Relaxed point defects in Ag2ZnSiS4 (I-4)

Each is one defect in a periodic cell, named by the atoms that it adds and removes. Nearby atoms may have rearranged, and its site needn't be the most stable one. Unless it was free, the lattice is the bulk crystal's, which may come from another functional.

S in place of one Zn atom (Ag12S25Si6Zn5, charge +2), loosely relaxed in r2SCAN:
48
Lattice="-8.5583 2.8528 -5.1046 -2.8528 8.5583 5.1046 2.8528 8.5583 -5.1046" pbc="T T T"
Ag -5.725 8.5 -7.887
S -4.217 10.198 -6.765
S -7.24 12.703 -6.732
S -7.232 6.978 -6.435
Ag -2.903 8.627 -5.45
Zn -5.733 5.832 -5.056
Ag -8.482 8.697 -5.026
Ag -2.914 14.006 -5.032
S -5.886 11.284 -4.481
S -1.229 9.81 -3.967
S 1.162 7.27 -3.869
S -6.858 15.499 -3.862
S -6.827 4.222 -3.809
S -4.471 7.325 -3.775
S -4.666 12.677 -3.524
S -6.935 9.988 -3.226
Si -5.673 2.796 -2.688
Ag -8.539 5.773 -2.709
Si -0.011 8.612 -2.679
Ag -2.659 11.264 -2.523
Si -0.029 14.217 -2.546
Si -5.822 14.266 -2.489
Ag -2.885 5.779 -2.435
Si -5.568 8.474 -2.38
Ag -8.957 11.583 -2.196
S -4.346 15.379 -1.456
S -1.316 1.707 -1.386
S -4.398 3.964 -1.399
S -6.969 7.28 -1.303
S -1.237 7.464 -1.334
S -10.139 9.596 -1.256
S -7.11 13.146 -1.259
S -1.369 13.061 -1.348
S -4.274 9.681 -1.222
Zn -2.848 2.845 -0.061
Ag 0.016 11.297 -0.148
Ag -5.59 11.514 -0.067
Zn -8.491 8.509 -0.006
Ag -11.35 11.483 -0.04
Zn -2.874 14.266 0.005
Zn -2.754 8.516 0.1
S -7.313 10.119 1.174
S -1.689 4.405 1.289
S -4.029 6.962 1.323
S -1.684 10.189 1.342
S -4.039 12.828 1.405
Ag -5.707 8.597 2.443
Si -2.861 11.491 2.577

S in place of one Zn atom (Ag12S25Si6Zn5, charge +1, atomic moments summing to 0.7 μB), loosely relaxed in r2SCAN:
48
Lattice="-8.5583 2.8528 -5.1046 -2.8528 8.5583 5.1046 2.8528 8.5583 -5.1046" pbc="T T T"
Ag -5.71 8.51 -7.776
S -4.204 10.236 -6.702
S -7.244 12.694 -6.727
S -7.249 6.958 -6.415
Ag -2.904 8.612 -5.407
Zn -5.739 5.802 -5.059
Ag -2.879 14.029 -5.057
Zn -5.655 17.04 -5.095
Ag -8.411 8.757 -4.973
S -5.956 11.32 -4.418
S -1.208 9.814 -3.978
S 1.175 7.259 -3.854
S -6.88 15.479 -3.863
S -6.83 4.192 -3.829
S -4.503 7.32 -3.789
S -4.65 12.684 -3.519
S -6.982 9.962 -3.186
Si -5.679 2.783 -2.683
Ag -8.532 5.768 -2.708
Si -0.002 8.608 -2.686
Si -0.018 14.223 -2.577
Ag -2.862 5.782 -2.494
Ag -2.633 11.228 -2.495
Si -5.82 14.261 -2.5
Si -5.586 8.47 -2.391
Ag -8.994 11.661 -2.128
S -4.358 15.382 -1.457
S -1.316 1.716 -1.393
S -4.381 3.967 -1.427
S -1.233 7.444 -1.353
S -1.377 13.092 -1.383
S -6.971 7.274 -1.298
S -10.118 9.589 -1.283
S -4.277 9.673 -1.241
S -7.087 13.133 -1.248
Ag -0.028 11.313 -0.184
Zn -2.851 2.859 -0.071
Ag -5.587 11.472 -0.027
Zn -2.854 14.295 -0.013
Zn -2.752 8.51 0.067
S -7.328 10.095 1.171
S -1.687 4.418 1.256
S -4.021 6.982 1.305
S -1.695 10.186 1.328
S -4.015 12.83 1.361
Ag -5.689 8.6 2.443
Si -2.863 11.497 2.557
Ag -2.812 8.608 5.031

S in place of one Si atom (Ag12S25Si5Zn6, charge +2), loosely relaxed in r2SCAN:
48
Lattice="-8.5583 2.8528 -5.1046 -2.8528 8.5583 5.1046 2.8528 8.5583 -5.1046" pbc="T T T"
Ag -5.769 8.669 -7.621
S -7.216 6.895 -6.486
S -7.256 12.593 -6.476
S -4.179 10.277 -6.431
Zn -5.827 11.347 -5.177
Zn -5.76 5.809 -5.061
Ag -2.78 8.553 -5.134
Ag -2.835 14.214 -5.057
Ag -8.55 14.309 -5.091
S -6.804 4.158 -3.831
S -4.512 7.256 -3.781
S 1.111 7.264 -3.83
S -1.159 9.895 -3.809
S -6.879 9.893 -3.724
S -4.595 12.977 -3.737
S -6.817 15.544 -3.719
Ag -8.526 5.653 -2.604
Si -5.685 8.553 -2.55
Si -0.042 8.559 -2.569
Ag -8.688 11.305 -2.575
S -5.713 14.245 -2.562
Si -5.691 2.867 -2.548
Ag -2.839 5.699 -2.535
Ag -2.84 11.338 -2.52
Si 0.021 14.227 -2.547
S -7 7.35 -1.36
S -7.009 13.125 -1.415
S -1.341 13.057 -1.374
S -4.41 15.382 -1.38
S -1.326 1.731 -1.336
S -4.388 4.032 -1.326
S -1.343 7.41 -1.343
S -4.4 9.724 -1.31
S -10.129 9.653 -1.227
Zn -8.436 8.596 -0.061
Ag -0.018 0.054 0.005
Zn -2.838 2.895 -0.001
Ag -0.001 5.721 0.001
Zn -2.861 8.559 0.006
Ag -5.772 11.421 0.009
Zn -2.784 14.175 0.029
S -1.684 10.082 1.337
S -4.022 12.721 1.318
S -1.665 4.372 1.35
S -3.988 7.011 1.366
S -7.379 10.06 1.383
Ag -5.628 8.577 2.53
Si -2.85 11.408 2.54

S in place of one Si atom (Ag12S25Si5Zn6, charge +1, atomic moments summing to 0.7 μB), loosely relaxed in r2SCAN:
48
Lattice="-8.5583 2.8528 -5.1046 -2.8528 8.5583 5.1046 2.8528 8.5583 -5.1046" pbc="T T T"
Ag -5.695 14.195 -7.684
Ag -5.64 8.549 -7.53
S -7.223 6.882 -6.461
S -4.119 10.248 -6.433
S -7.26 12.608 -6.421
Zn -5.792 11.307 -5.231
Zn -5.718 5.723 -5.121
Ag -2.866 14.227 -5.052
Ag -2.801 8.541 -5.025
S -6.822 4.168 -3.794
S -4.542 7.217 -3.773
S -6.874 9.856 -3.774
S -4.64 12.881 -3.795
S -6.901 15.49 -3.797
S 1.256 7.245 -3.671
S -1.127 9.909 -3.744
Si -5.677 2.859 -2.562
Ag -2.826 5.666 -2.559
Si -5.715 8.532 -2.567
Si 0.017 8.561 -2.552
Ag -8.75 11.219 -2.6
S -5.796 14.163 -2.628
Si -0.003 14.223 -2.56
Ag -2.863 11.352 -2.471
S -7.18 12.988 -1.51
S -7.043 7.365 -1.351
S -1.324 7.397 -1.37
S -1.395 13.122 -1.374
S -1.299 1.778 -1.333
S -4.385 4.034 -1.321
S -4.422 9.707 -1.33
S -10.175 9.652 -1.225
S -4.124 15.726 -1.196
Ag -0.05 0.079 0.017
Zn -2.852 2.874 0.01
Ag -0.016 5.703 -0.013
Zn -8.476 8.613 -0.04
Zn -2.837 8.559 -0.047
Ag -5.755 11.507 -0.025
Ag -0.125 11.457 -0.043
Zn -2.804 14.386 0.032
S -3.958 7.008 1.304
S -7.359 10.087 1.346
S -1.709 10.071 1.334
S -3.978 12.761 1.273
S -1.668 4.362 1.354
Si -2.845 11.448 2.512
Ag -5.535 8.616 2.568

Ag in place of one S atom (Ag13S23Si6Zn6, charge +1), relaxed in r2SCAN:
48
Lattice="-8.5583 2.8528 -5.1046 -2.8528 8.5583 5.1046 2.8528 8.5583 -5.1046" pbc="T T T"
Ag -5.708 8.507 -7.674
Si -2.913 11.421 -7.684
S -7.31 12.599 -6.475
S -7.267 6.878 -6.424
S -4.211 10.249 -6.441
Zn -5.903 11.261 -5.284
Zn -5.688 5.718 -5.16
Ag -2.892 8.53 -5.134
Ag 2.828 8.594 -5.09
Zn 0.045 11.389 -5.076
Zn -5.749 17.148 -5.104
Ag -4.183 12.883 -4.039
S -6.875 4.226 -3.77
S 1.152 7.215 -3.761
S -4.576 7.251 -3.769
S -1.161 9.839 -3.836
S -6.928 9.931 -3.752
S -6.875 15.589 -3.815
Si -5.688 14.22 -2.651
Ag -8.586 5.729 -2.556
Si -0.036 8.527 -2.581
Si -5.728 8.603 -2.593
Ag -2.965 5.666 -2.457
Ag -8.646 11.476 -2.529
Ag -2.941 17.145 -2.499
Ag -2.615 11.221 -2.317
S -1.348 1.703 -1.36
S -1.386 7.412 -1.36
S -7.067 7.458 -1.369
S -7.037 13.107 -1.402
S -1.412 13.177 -1.388
S -4.433 15.414 -1.369
S -10.122 9.737 -1.336
S -4.425 9.772 -1.349
S -4.452 3.928 -1.248
Ag -5.32 6.017 -0.386
Ag -0.044 5.739 -0.016
Zn -2.856 8.627 -0.017
Ag -5.748 11.469 0.011
Ag -0.064 11.495 -0.049
Zn -2.929 14.305 0.011
S -1.732 4.409 1.341
S -7.444 10.116 1.335
S -1.725 10.153 1.317
S -4.016 7.14 1.373
S -4.064 12.781 1.361
Si -2.88 5.748 2.532
Si -2.89 11.45 2.548

Ag in place of one S atom (Ag13S23Si6Zn6, charge +3), loosely relaxed in r2SCAN:
48
Lattice="-8.5583 2.8528 -5.1046 -2.8528 8.5583 5.1046 2.8528 8.5583 -5.1046" pbc="T T T"
Ag -5.811 8.349 -7.849
Si -2.888 11.32 -7.711
Ag -5.81 14.207 -7.68
S -4.146 9.963 -6.632
S -7.244 6.858 -6.408
S -7.254 12.496 -6.438
Zn -5.913 10.863 -5.61
Ag -8.501 8.643 -5.076
Zn -5.803 5.675 -5.043
Ag -2.877 8.615 -4.916
S -6.815 15.496 -3.959
S -4.541 7.172 -3.754
S 1.175 7.232 -3.786
S -1.098 9.837 -3.791
S -6.898 4.146 -3.713
S -6.818 9.986 -3.742
Ag -3.443 13.787 -3.072
Ag -8.695 11.347 -2.653
Si -5.691 8.564 -2.615
Si -0.032 8.476 -2.548
Ag -2.976 5.552 -2.372
Si -5.99 14.575 -2.314
Ag -2.601 11.161 -2.234
S -7.076 7.427 -1.444
S -7.086 13.103 -1.383
S -1.427 13.151 -1.391
S -1.331 1.702 -1.322
S -1.386 7.35 -1.349
S -10.159 9.72 -1.324
S -4.421 9.742 -1.341
S -4.379 15.475 -1.34
S -4.503 3.829 -1.213
Ag -5.326 5.973 -0.525
Zn -8.509 8.661 -0.111
Ag -0.123 11.352 -0.073
Ag -0.013 0.046 0.003
Zn -2.796 2.839 0.04
Zn -2.868 8.589 -0.035
Ag -5.692 11.484 0.01
Zn -2.872 14.249 0.144
S -1.692 4.41 1.32
S -4.058 7.057 1.344
S -7.374 10.098 1.263
S -1.754 10.101 1.335
S -4.069 12.763 1.401
Si -2.856 5.713 2.507
Ag -5.688 8.695 2.527
Si -2.881 11.425 2.579

Ag in place of one S atom (Ag13S23Si6Zn6, charge -1), relaxed in r2SCAN:
48
Lattice="-8.5583 2.8528 -5.1046 -2.8528 8.5583 5.1046 2.8528 8.5583 -5.1046" pbc="T T T"
Ag -6.005 8.454 -7.742
Si -2.858 11.307 -7.749
Ag -5.906 14.12 -7.463
S -4.195 10.034 -6.748
S -7.325 6.823 -6.358
S -7.134 12.326 -6.203
Ag -8.489 2.87 -5.088
Zn -5.695 5.688 -5.113
Zn 0.078 11.363 -5.073
Zn -5.776 17.148 -5.11
Ag -2.93 8.777 -4.889
Zn -5.073 11.006 -4.808
Ag -4.241 13.129 -3.851
S 1.137 7.281 -3.802
S -7.006 15.755 -3.781
S -6.846 4.211 -3.714
S -4.602 7.231 -3.71
S -6.861 9.813 -3.745
S -1.014 9.958 -3.603
Ag -3.239 10.875 -2.953
Ag -8.443 11.526 -2.591
Si -5.624 14.558 -2.603
Ag -2.922 5.664 -2.511
Si -5.818 8.482 -2.474
Si -0.033 14.263 -2.531
Ag -2.967 17.115 -2.512
Si 0.083 8.556 -2.443
S -1.327 1.654 -1.386
S -4.356 3.828 -1.355
S -1.374 7.398 -1.361
S -10.063 9.767 -1.423
S -1.421 13.117 -1.415
S -7.007 13.289 -1.42
S -7.133 7.281 -1.293
S -4.522 9.605 -1.178
S -4.486 15.673 -1.107
Ag -5.253 5.876 -0.402
Ag 0.097 11.447 -0.202
Ag -5.699 11.619 -0.119
Zn -2.894 14.344 -0.067
Ag -0.056 5.757 0.026
Zn -2.815 8.576 0.049
S -7.335 10.127 1.181
S -1.67 10.16 1.297
S -3.994 12.787 1.338
S -1.697 4.379 1.374
S -4.016 7.078 1.382
Si -2.872 11.414 2.531

Ag in place of one S atom (Ag13S23Si6Zn6, charge -3), loosely relaxed in r2SCAN:
48
Lattice="-8.5583 2.8528 -5.1046 -2.8528 8.5583 5.1046 2.8528 8.5583 -5.1046" pbc="T T T"
Ag -5.772 14.192 -7.423
S -4.218 10.014 -6.811
S -7.374 6.866 -6.349
S -7.328 12.479 -6.28
Zn -5.258 11.286 -5.135
Zn -0.006 11.361 -5.114
Zn -5.672 17.038 -5.082
Zn -5.836 5.749 -4.996
Ag -2.94 8.868 -5.015
Ag -2.593 13.937 -4.959
Ag -8.497 14.567 -5.047
Ag -5.208 13.686 -4.613
S -4.593 7.294 -3.795
S -6.816 9.926 -3.835
S -6.904 4.148 -3.702
S 1.207 7.308 -3.66
S -1.249 10.079 -3.66
S -6.566 15.52 -3.591
Ag -8.802 16.632 -3.051
Ag -3.663 12.214 -3
Si -5.672 2.731 -2.658
Ag -2.894 5.749 -2.668
Si -5.72 8.617 -2.565
Si -0.072 8.675 -2.563
Ag -8.521 11.384 -2.558
Si -0.021 14.24 -2.591
Ag -3.07 16.809 -2.574
Si -5.324 13.952 -2.103
S -4.28 3.898 -1.519
S -4.299 9.821 -1.495
S -1.457 13.069 -1.521
S -1.385 1.593 -1.406
S -1.413 7.424 -1.415
S -6.9 7.399 -1.291
S -10.079 9.636 -1.334
S -7.203 13.189 -1.208
S -4.413 15.499 -0.855
Zn -2.825 8.676 -0.055
Ag -5.618 11.518 -0.143
Ag -0.07 5.861 0.039
Zn -2.662 14.289 0.097
S -7.285 10.06 1.214
S -1.676 4.346 1.338
S -3.931 7.105 1.301
S -1.655 10.139 1.352
S -3.963 12.741 1.357
Si -2.892 11.375 2.581
Ag -2.834 8.542 5.071

Ag in place of one S atom (Ag13S23Si6Zn6, charge -2, atomic moments summing to 0.5 μB), loosely relaxed in r2SCAN:
48
Lattice="-8.5583 2.8528 -5.1046 -2.8528 8.5583 5.1046 2.8528 8.5583 -5.1046" pbc="T T T"
Ag -5.785 14.202 -7.432
S -4.178 10.011 -6.792
S -7.369 6.856 -6.358
S -7.296 12.43 -6.304
Zn -5.171 11.25 -5.095
Zn 0.034 11.325 -5.084
Ag -8.526 14.507 -5.069
Zn -5.695 17.071 -5.117
Zn -5.826 5.749 -4.991
Ag -2.678 13.948 -5.02
Ag -2.948 8.88 -4.943
Ag -5.284 13.676 -4.634
S -4.579 7.279 -3.776
S -6.793 9.921 -3.839
S -6.886 4.153 -3.689
S 1.208 7.256 -3.708
S -6.648 15.546 -3.662
S -1.175 10.009 -3.632
Ag -3.767 12.223 -2.942
Ag -8.731 16.719 -2.857
Si -5.652 2.736 -2.656
Ag -2.908 5.707 -2.623
Si -5.707 8.618 -2.559
Ag -8.491 11.399 -2.587
Si -0.031 14.247 -2.587
Ag -2.978 16.943 -2.573
Si -0.031 8.592 -2.543
Si -5.376 14.027 -2.125
S -4.278 3.865 -1.46
S -4.284 9.825 -1.497
S -1.456 13.084 -1.49
S -1.354 1.599 -1.401
S -1.395 7.375 -1.403
S -10.089 9.672 -1.362
S -6.916 7.408 -1.296
S -7.194 13.206 -1.223
S -4.432 15.595 -0.957
Ag -5.617 11.519 -0.165
Zn -2.843 8.642 -0.076
Ag -11.369 11.41 -0.011
Zn -2.771 14.327 0.024
Ag -0.054 5.829 0.081
S -7.295 10.078 1.184
S -3.972 7.058 1.273
S -1.663 10.118 1.328
S -3.967 12.745 1.337
S -1.684 4.346 1.356
Si -2.882 11.377 2.554

Ag in place of one Zn atom (Ag13S24Si6Zn5, charge -1), relaxed in r2SCAN:
48
Lattice="-8.5583 2.8528 -5.1046 -2.8528 8.5583 5.1046 2.8528 8.5583 -5.1046" pbc="T T T"
Ag -5.745 8.534 -7.72
S -4.138 10.187 -6.618
S -7.333 12.667 -6.535
S -7.238 6.865 -6.446
Zn -5.697 5.719 -5.11
Ag -2.964 8.592 -5.107
Ag -5.717 11.408 -5.101
Zn -0.042 11.418 -5.108
Zn -5.678 17.077 -5.113
Ag -2.785 14.219 -5.041
S -6.818 4.154 -3.819
S 1.125 7.277 -3.771
S -1.235 9.889 -3.828
S -6.827 15.575 -3.769
S -4.577 7.219 -3.741
S -6.957 9.79 -3.65
S -4.456 12.99 -3.638
Si -5.668 2.79 -2.627
Ag -8.529 5.665 -2.584
Si -0.046 8.624 -2.583
Ag -2.867 17.113 -2.553
Ag -2.857 5.713 -2.544
Si -5.772 8.503 -2.513
Ag -8.548 11.443 -2.508
Ag -2.852 11.37 -2.502
Si -5.643 14.296 -2.529
Si 0.005 14.26 -2.533
S -4.379 3.986 -1.385
S -1.328 7.412 -1.357
S -1.339 1.713 -1.339
S -7.025 7.288 -1.284
S -10.075 9.694 -1.316
S -4.405 9.656 -1.319
S -1.338 13.132 -1.321
S -7.016 13.155 -1.341
S -4.393 15.493 -1.27
Ag -5.643 11.47 -0.066
Ag -0.002 0.006 0
Ag -0.02 5.692 0.009
Zn -2.847 8.546 -0.01
Ag -0.028 11.43 0.026
Zn -2.853 14.314 -0.006
S -7.322 10.086 1.236
S -1.727 4.367 1.346
S -3.985 12.757 1.333
S -3.981 7.046 1.365
S -1.711 10.078 1.355
Si -2.861 11.416 2.552

Zn in place of one S atom (Ag12S23Si6Zn7, charge +2), relaxed in r2SCAN:
48
Lattice="-8.5583 2.8528 -5.1046 -2.8528 8.5583 5.1046 2.8528 8.5583 -5.1046" pbc="T T T"
Ag -5.718 8.518 -7.656
Ag -5.744 14.293 -7.655
S -4.113 10.142 -6.46
S -7.252 12.541 -6.455
S -7.248 6.866 -6.444
Zn -6.003 10.9 -5.529
Zn -5.762 5.685 -5.115
Ag -8.546 8.597 -5.115
Ag -2.873 8.534 -4.951
S -6.911 4.182 -3.753
S -4.596 7.202 -3.764
S 1.168 7.219 -3.762
S -1.111 9.871 -3.817
S -6.853 15.558 -3.828
S -6.906 9.939 -3.698
Zn -3.879 13.174 -3.507
Si -5.748 2.828 -2.613
Si -0.021 8.527 -2.574
Si -5.719 8.556 -2.579
Ag -2.931 5.671 -2.466
Ag -8.655 11.495 -2.52
Si -5.74 14.384 -2.465
Ag -2.603 11.206 -2.296
S -1.311 1.676 -1.363
S -1.366 7.397 -1.359
S -4.398 9.733 -1.355
S -7.019 13.124 -1.354
S -1.411 13.163 -1.373
S -4.406 3.899 -1.319
S -7.035 7.401 -1.333
S -10.1 9.7 -1.346
S -4.39 15.512 -1.282
Ag -5.376 5.851 -0.31
Ag -0.049 11.435 -0.059
Zn -2.774 2.832 -0.017
Zn -8.562 8.578 -0.012
Zn -2.859 8.574 -0.001
Ag -5.691 11.435 -0.017
Zn -2.912 14.284 0.077
S -1.711 4.398 1.321
S -7.413 10.111 1.285
S -1.717 10.121 1.303
S -4.045 7.083 1.371
S -4.058 12.754 1.362
Si -2.859 5.722 2.521
Si -2.872 11.426 2.538
Ag -5.764 8.633 2.563
Ag -2.855 8.546 5.091

Zn in place of one S atom (Ag12S23Si6Zn7, charge -2), relaxed in r2SCAN:
48
Lattice="-8.5583 2.8528 -5.1046 -2.8528 8.5583 5.1046 2.8528 8.5583 -5.1046" pbc="T T T"
Ag -5.869 8.405 -7.852
S -4.245 10.091 -6.715
S -7.43 12.511 -6.532
Ag -4.915 13.605 -6.545
S -7.38 6.904 -6.428
Zn -5.715 11.388 -5.312
Ag -3.081 8.644 -5.069
Zn -0.086 11.497 -5.087
Ag -8.527 14.227 -5.085
Zn -5.767 17.083 -5.114
Zn -5.913 5.748 -5.029
Ag -2.598 14.161 -4.956
S -1.295 9.895 -3.862
Zn -4.527 12.891 -3.942
S -4.691 7.241 -3.756
S 1.048 7.244 -3.794
S -6.902 9.884 -3.835
S -6.853 15.576 -3.763
S -6.964 4.118 -3.746
Ag -2.288 12.137 -3.125
Si -5.714 2.747 -2.674
Ag -2.888 5.732 -2.716
Si -0.168 8.572 -2.643
Ag -8.449 11.516 -2.579
Si -5.755 8.624 -2.542
Si -5.715 14.192 -2.479
Ag -2.95 17.034 -2.502
S -4.322 3.943 -1.581
S -4.339 9.863 -1.545
S -1.485 7.397 -1.419
S -9.983 9.824 -1.381
S -1.402 1.727 -1.348
S -6.944 7.443 -1.223
S -7.198 13.232 -1.213
S -4.528 15.517 -1.197
S -1.161 13.308 -1.147
Ag -5.757 11.428 -0.184
Zn -2.913 8.707 -0.11
Zn -2.946 14.328 -0.066
Ag -0.153 5.777 0.05
Ag -0.086 17.088 -0.047
S -7.361 10.035 1.228
S -4.04 12.71 1.239
S -1.734 10.129 1.331
S -1.725 4.373 1.431
S -3.922 7.21 1.381
Si -2.934 11.423 2.527
Si -2.801 5.813 2.558

Zn in place of one S atom (Ag12S23Si6Zn7, charge -4), loosely relaxed in r2SCAN:
48
Lattice="-8.5583 2.8528 -5.1046 -2.8528 8.5583 5.1046 2.8528 8.5583 -5.1046" pbc="T T T"
Ag -6.094 8.559 -7.67
S -4.143 10.099 -6.727
S -7.277 12.383 -6.418
Ag -4.891 13.578 -6.375
S -7.449 6.911 -6.324
Ag -8.339 14.317 -5.28
Zn -5.931 5.776 -4.958
Zn -5.752 17.012 -4.968
Zn -4.896 11.347 -4.909
Ag -2.384 13.748 -4.939
Ag -3.071 8.908 -4.827
S 1.084 7.271 -3.891
S -1.047 9.979 -3.864
S -6.737 10.074 -3.883
Zn -4.534 13.321 -3.817
S -6.908 4.131 -3.66
S -4.724 7.329 -3.728
S -7.11 15.748 -3.573
Ag -3.537 15.713 -3.344
Ag -2.949 11.526 -3.043
Ag -2.867 5.794 -2.825
Si -5.607 2.731 -2.677
Si -0.026 8.612 -2.614
Ag -8.528 11.399 -2.609
Si -5.823 8.713 -2.523
Si -5.868 14.339 -2.39
S -4.153 3.904 -1.598
S -1.359 1.621 -1.497
S -1.451 7.428 -1.494
S -7.109 7.534 -1.394
S -1.263 13.182 -1.375
S -10.014 9.744 -1.279
S -4.391 9.803 -1.336
S -7.337 13.207 -1.2
S -4.752 15.507 -0.9
Zn -2.91 14.331 -0.187
Zn -2.804 8.692 -0.052
Ag -5.797 11.547 -0.099
Zn -2.668 2.918 -0.042
Ag -0.106 6.017 0.148
S -3.943 12.735 1.248
S -3.784 7.138 1.341
S -7.265 9.972 1.291
S -1.615 10.203 1.293
S -1.557 4.364 1.437
Si -2.739 5.747 2.543
Si -2.877 11.408 2.533
Ag -2.852 8.631 5.051

Zn in place of one S atom (Ag12S23Si6Zn7, charge +1, atomic moments summing to 0.6 μB), relaxed in r2SCAN:
48
Lattice="-8.5583 2.8528 -5.1046 -2.8528 8.5583 5.1046 2.8528 8.5583 -5.1046" pbc="T T T"
Ag -5.79 8.46 -7.722
Ag -5.754 14.25 -7.598
S -4.133 10.08 -6.575
S -7.266 6.854 -6.399
S -7.207 12.511 -6.373
Zn -5.643 11.17 -5.279
Ag -8.538 2.869 -5.108
Zn -5.739 5.696 -5.073
Ag -8.565 8.605 -5.087
Ag -2.872 8.632 -4.94
S 1.177 7.237 -3.76
S -1.07 9.891 -3.756
Zn -4.41 12.864 -3.823
S -6.868 15.602 -3.801
S -6.881 4.176 -3.727
S -4.57 7.223 -3.735
S -6.852 9.919 -3.748
Si -5.708 2.799 -2.608
Si -5.718 8.564 -2.554
Ag -2.88 5.671 -2.509
Si 0.024 8.534 -2.523
Ag -2.746 11.282 -2.45
Ag -8.578 11.462 -2.548
Si -5.712 14.4 -2.46
Ag -2.898 17.136 -2.543
S -1.318 1.67 -1.375
S -10.113 9.716 -1.367
S -1.406 13.128 -1.396
S -4.378 3.903 -1.335
S -7.052 7.411 -1.324
S -1.354 7.405 -1.345
S -4.399 9.745 -1.334
S -7.048 13.165 -1.337
S -4.402 15.544 -1.233
Ag -5.513 5.76 -0.252
Ag -0.022 11.451 -0.051
Zn -2.774 2.832 -0.009
Zn -8.595 8.59 -0.005
Zn -2.857 8.581 0.01
Ag -5.7 11.495 -0.03
Zn -2.873 14.307 0.023
S -1.698 4.386 1.339
S -4.051 7.047 1.328
S -7.376 10.101 1.262
S -1.698 10.113 1.321
S -4.005 12.761 1.342
Si -2.876 5.711 2.518
Si -2.859 11.42 2.547

Zn in place of one S atom (Ag12S23Si6Zn7, charge -1, atomic moments summing to 0.6 μB), loosely relaxed in r2SCAN:
48
Lattice="-8.5583 2.8528 -5.1046 -2.8528 8.5583 5.1046 2.8528 8.5583 -5.1046" pbc="T T T"
Ag -5.894 8.374 -7.84
S -4.206 10.049 -6.717
Ag -4.961 13.625 -6.574
S -7.388 6.904 -6.402
S -7.4 12.516 -6.448
Zn -5.632 11.307 -5.378
Zn -5.77 17.121 -5.132
Zn -5.908 5.759 -5.019
Ag -3.053 8.658 -5.005
S -1.201 9.887 -3.872
Zn -4.642 12.969 -3.943
S 1.075 7.244 -3.775
S -6.848 9.944 -3.83
S -6.875 15.607 -3.789
S -6.942 4.122 -3.722
S -4.664 7.233 -3.735
Ag -2.427 11.985 -3.179
Si -5.694 2.747 -2.662
Ag -2.893 5.711 -2.633
Si -5.728 8.641 -2.55
Si -0.117 8.569 -2.596
Ag -8.481 11.507 -2.582
Ag -2.952 17.065 -2.525
Si -5.759 14.283 -2.431
S -4.309 3.897 -1.497
S -4.321 9.876 -1.535
S -1.366 1.68 -1.374
S -1.461 7.408 -1.4
S -10.047 9.807 -1.392
S -6.967 7.476 -1.26
S -1.301 13.252 -1.296
S -7.201 13.238 -1.214
S -4.51 15.549 -1.189
Ag -5.728 11.453 -0.179
Zn -2.929 8.689 -0.1
Zn -2.802 2.899 0.013
Ag -5.481 5.574 0.037
Ag -0.04 11.465 -0.003
Zn -2.95 14.329 -0.028
Ag -0.063 17.096 -0.017
Ag -0.117 5.822 0.074
S -7.354 10.061 1.212
S -3.994 7.144 1.327
S -1.733 10.121 1.322
S -4.046 12.724 1.275
S -1.69 4.381 1.43
Si -2.832 5.787 2.523
Si -2.916 11.42 2.53

Zn in place of one S atom (Ag12S23Si6Zn7, charge -3, atomic moments summing to 0.6 μB), relaxed in r2SCAN:
48
Lattice="-8.5583 2.8528 -5.1046 -2.8528 8.5583 5.1046 2.8528 8.5583 -5.1046" pbc="T T T"
Ag -5.99 8.499 -7.727
S -4.167 10.098 -6.713
Ag -4.964 13.371 -6.418
S -7.398 6.912 -6.33
S -7.327 12.442 -6.306
Zn -5.863 5.774 -4.985
Ag -8.625 8.798 -4.961
Zn -5.738 16.978 -5.047
Ag -2.989 8.875 -4.878
Zn -4.771 11.238 -4.746
S -6.709 10.077 -3.891
Zn -4.33 13.366 -3.868
S 1.131 7.298 -3.826
S -1.055 9.981 -3.787
S -6.867 4.112 -3.702
S -4.647 7.327 -3.747
S -7.041 15.659 -3.657
Ag -3.549 15.892 -3.295
Ag -3.001 11.43 -2.857
Si -5.612 2.709 -2.671
Ag -2.935 5.767 -2.626
Si 0.007 8.624 -2.555
Si -5.796 8.692 -2.562
Ag -8.535 11.386 -2.583
Si -5.798 14.287 -2.418
S -7.178 7.496 -1.569
S -1.375 1.628 -1.486
S -4.246 3.88 -1.487
S -1.413 13.195 -1.464
S -1.412 7.431 -1.448
S -10.067 9.701 -1.308
S -4.429 9.75 -1.276
S -7.273 13.18 -1.227
S -4.682 15.515 -0.972
Ag -5.406 5.781 -0.269
Ag 0.038 11.551 -0.197
Zn -2.911 14.357 -0.064
Zn -2.693 2.878 -0.028
Zn -2.769 8.694 -0.029
Ag -5.771 11.551 -0.045
S -3.826 7.151 1.318
S -7.28 9.952 1.269
S -1.627 10.209 1.326
S -3.978 12.771 1.317
S -1.608 4.357 1.41
Si -2.802 5.724 2.501
Si -2.886 11.421 2.562
Ag -2.844 8.627 5.023

Zn in place of one Ag atom (Ag11S24Si6Zn7, charge +1), relaxed in r2SCAN:
48
Lattice="-8.5583 2.8528 -5.1046 -2.8528 8.5583 5.1046 2.8528 8.5583 -5.1046" pbc="T T T"
Ag -5.733 8.545 -7.674
Si -2.876 11.349 -7.664
S -7.206 12.596 -6.463
S -7.219 6.857 -6.432
S -4.202 10.227 -6.441
Zn -5.714 5.679 -5.124
Ag -2.882 8.526 -5.075
Ag -8.551 8.579 -5.102
Zn -5.71 11.423 -5.099
Ag -8.542 14.271 -5.09
Zn -5.723 17.133 -5.089
S -6.948 4.065 -3.856
S 1.24 7.316 -3.864
S -4.593 7.192 -3.752
S -6.86 9.889 -3.773
S -1.154 9.898 -3.799
S -4.548 12.945 -3.77
S -6.853 15.594 -3.758
Ag -8.544 5.726 -2.578
Ag -2.853 5.703 -2.574
Si -5.726 8.55 -2.556
Si 0.032 8.615 -2.585
Ag -2.882 11.398 -2.56
Si -0.06 14.292 -2.561
Ag -8.532 11.384 -2.531
Si -5.702 14.259 -2.545
Ag -2.86 17.124 -2.519
S -4.408 3.998 -1.381
S -7.082 7.417 -1.351
S -1.271 7.397 -1.417
S -1.333 13.09 -1.352
S -1.234 1.629 -1.255
S -4.381 9.69 -1.344
S -10.196 9.805 -1.257
S -7.022 13.094 -1.33
S -4.377 15.41 -1.313
Zn -2.815 8.547 -0.056
Zn -2.864 2.88 0.006
Ag -5.716 5.721 -0.015
Ag -5.663 11.414 0.004
Zn -2.842 14.237 -0.016
Zn -0.018 17.116 -0.009
S -1.711 4.435 1.348
S -4.019 7.067 1.312
S -1.664 10.048 1.337
S -7.388 10.074 1.332
S -3.971 12.709 1.375
Si -2.791 11.379 2.551
